V10Si6C (P-31m)

This crystal was built from Nb10Si6C (P-31m; itself a constructed crystal) by replacing Nb by Mo, then replacing Mo by V.

Method
The geometry is from r2SCAN (VASP, 520 eV cutoff) under symmetry constraints. Values from the machine-learned potential PET-MAD-S 1.6 follow a separate relaxation.

Computing times, on virtual CPUs of a shared Intel Xeon server
Method | k-points | One run
r2SCAN (VASP) | 5×5×6 | not given
r2SCAN (GPAW) | 5×5×6 | 3.5 min on 8 CPUs
PET-MAD-S 1.6 | n/a | under 1 s on 1 CPU
One run is the wall time to compute the 17-atom cell from scratch, at fixed geometry with those k-points, plus any analysis of its bands, orbitals and charges, which differs between methods.

The formation energy's elemental references include diamond-cubic C. The density of states is a broadened average over interpolated bands, and can be 20% or more from the value at the Fermi level itself.

Structure
The crystal is trigonal (P-31m). Its primitive cell in POSCAR format:
V10Si6C
1.0
7.1026 0 0
-3.5513 6.151 0
0 0 4.7978
C Si V
1 6 10
Direct
0 0 0
0.4016 0 0.7429
0.5984 0 0.2571
0 0.4016 0.7429
0 0.5984 0.2571
0.5984 0.5984 0.7429
0.4016 0.4016 0.2571
0.3333 0.6667 0
0.6667 0.3333 0
0.3333 0.6667 0.5
0.6667 0.3333 0.5
0.2377 0 0.2461
0.7623 0 0.7539
0 0.2377 0.2461
0 0.7623 0.7539
0.7623 0.7623 0.2461
0.2377 0.2377 0.7539

Properties
Formation energy (eV/atom): r2SCAN gives −0.685, PET-MAD-S 1.6 gives −0.670
Volume per atom (Å³): r2SCAN gives 12.33, PET-MAD-S 1.6 gives 12.31
Bulk modulus (GPa): PET-MAD-S 1.6 gives 189
Density of states within 0.4 eV of E_F (states/eV per atom): r2SCAN gives 0.66

It has no band gap in r2SCAN, and the states at the Fermi level are mainly V d.

Stability
At 0 K, PET-MAD-S 1.6 finds no imaginary vibration in a supercell of 34 atoms.